Relaxed structures from a DFT study of SiH2Cl2 adsorbed on Ru/Si-terminated CsCl-type RuSi(110)

They can include metastable forms and reference structures, such as a clean host or a free molecule. Learned potentials proposed many of the starting structures, and made any amorphous part.

A slab (Cl2H2Ru32Si33), relaxed in rev-vdW-DF2 with the first 32 atoms held:
69
Lattice="10.1525 0 0 -3.3842 9.5719 0 0 0 22.5" pbc="T T F"
Ru 0.846 1.196 6
Si 3.384 1.196 6
Ru 5.922 1.196 6
Si 8.46 1.196 6
Si 0 3.59 6
Ru 2.538 3.59 6
Si 5.076 3.59 6
Ru 7.614 3.59 6
Ru -0.846 5.982 6
Si 1.692 5.982 6
Ru 4.23 5.982 6
Si 6.768 5.982 6
Si -1.692 8.375 6
Ru 0.846 8.375 6
Si 3.384 8.375 6
Ru 5.922 8.375 6
Si 0 0 8.072
Ru 2.538 0 8.072
Si 5.076 0 8.072
Ru 7.614 0 8.072
Ru -0.846 2.393 8.072
Si 1.692 2.393 8.072
Ru 4.23 2.393 8.072
Si 6.768 2.393 8.072
Si -1.692 4.786 8.072
Ru 0.846 4.786 8.072
Si 3.384 4.786 8.072
Ru 5.922 4.786 8.072
Ru -2.538 7.179 8.072
Si 0 7.179 8.072
Ru 2.538 7.179 8.072
Si 5.076 7.179 8.072
Ru 0.849 1.2 10.082
Ru 5.919 1.194 10.082
Ru 2.495 3.621 10.139
Ru 7.616 3.594 10.082
Ru -0.802 5.952 10.14
Ru 4.186 6.013 10.14
Ru 0.889 8.344 10.139
Ru 5.921 8.371 10.082
Si 3.384 1.196 10.175
Si 8.46 1.196 10.166
Si -0.021 3.56 10.16
Si 5.089 3.58 10.183
Si 1.692 5.982 10.172
Si 6.768 5.982 10.175
Si -1.705 8.384 10.183
Si 3.405 8.405 10.159
Ru 2.533 0.029 12.12
Ru 7.619 0.006 12.11
Ru 4.236 2.364 12.12
Ru 9.302 2.386 12.11
Ru 5.951 4.79 12.12
Ru 7.585 7.174 12.12
Si 3.463 4.73 12.2
Si -0.079 7.236 12.2
Si 5.068 0 12.281
Si 1.7 2.393 12.28
Si 6.76 2.399 12.275
Si -1.694 4.792 12.28
Ru 0.846 4.783 12.32
Ru 2.537 7.181 12.321
Si 5.078 7.172 12.28
Si -3.376 9.566 12.275
H 0.655 4.509 13.966
H 2.733 7.46 13.965
Si 1.692 5.983 14.23
Cl 3.024 5.046 15.524
Cl 0.361 6.921 15.524

A slab (Cl2H2Ru32Si33), relaxed in rev-vdW-DF2 with the first 32 atoms held:
69
Lattice="10.1525 0 0 -3.3842 9.5719 0 0 0 22.5" pbc="T T F"
Ru 0.846 1.196 6
Si 3.384 1.196 6
Ru 5.922 1.196 6
Si 8.46 1.196 6
Si 0 3.59 6
Ru 2.538 3.59 6
Si 5.076 3.59 6
Ru 7.614 3.59 6
Ru -0.846 5.982 6
Si 1.692 5.982 6
Ru 4.23 5.982 6
Si 6.768 5.982 6
Si -1.692 8.375 6
Ru 0.846 8.375 6
Si 3.384 8.375 6
Ru 5.922 8.375 6
Si 0 0 8.072
Ru 2.538 0 8.072
Si 5.076 0 8.072
Ru 7.614 0 8.072
Ru -0.846 2.393 8.072
Si 1.692 2.393 8.072
Ru 4.23 2.393 8.072
Si 6.768 2.393 8.072
Si -1.692 4.786 8.072
Ru 0.846 4.786 8.072
Si 3.384 4.786 8.072
Ru 5.922 4.786 8.072
Ru -2.538 7.179 8.072
Si 0 7.179 8.072
Ru 2.538 7.179 8.072
Si 5.076 7.179 8.072
Ru 0.897 1.157 10.149
Si 3.405 1.229 10.141
Ru 5.926 1.189 10.089
Ru 2.531 3.588 10.091
Ru 7.616 3.592 10.083
Ru -0.867 6.005 10.114
Ru 4.23 5.985 10.082
Ru 5.95 8.361 10.114
Si 8.456 1.198 10.183
Si -0.005 3.597 10.18
Si 5.075 3.587 10.166
Si 1.695 5.977 10.183
Si 6.761 5.972 10.19
Si -1.715 8.344 10.178
Ru 0.788 8.415 10.152
Si 3.393 8.373 10.179
Ru 4.223 2.369 12.11
Ru 9.295 2.411 12.118
Ru 0.841 4.787 12.127
Ru 5.9 4.76 12.11
Ru 2.551 7.177 12.118
Ru 4.239 9.564 12.127
Si 10.129 0.045 12.241
Si 1.661 2.43 12.243
Si 8.457 4.767 12.245
Ru -2.531 7.175 12.202
Si 0.048 7.171 12.239
Si 5.057 7.169 12.239
Si 1.742 9.553 12.231
Si 6.769 2.38 12.286
Si 3.369 4.778 12.29
Ru 2.533 0.02 12.396
H 3.208 0.813 13.676
Si -1.244 8.998 14.64
Cl -2.555 7.251 14.773
H -0.12 8.512 15.487
Cl 1.132 0.806 15.826
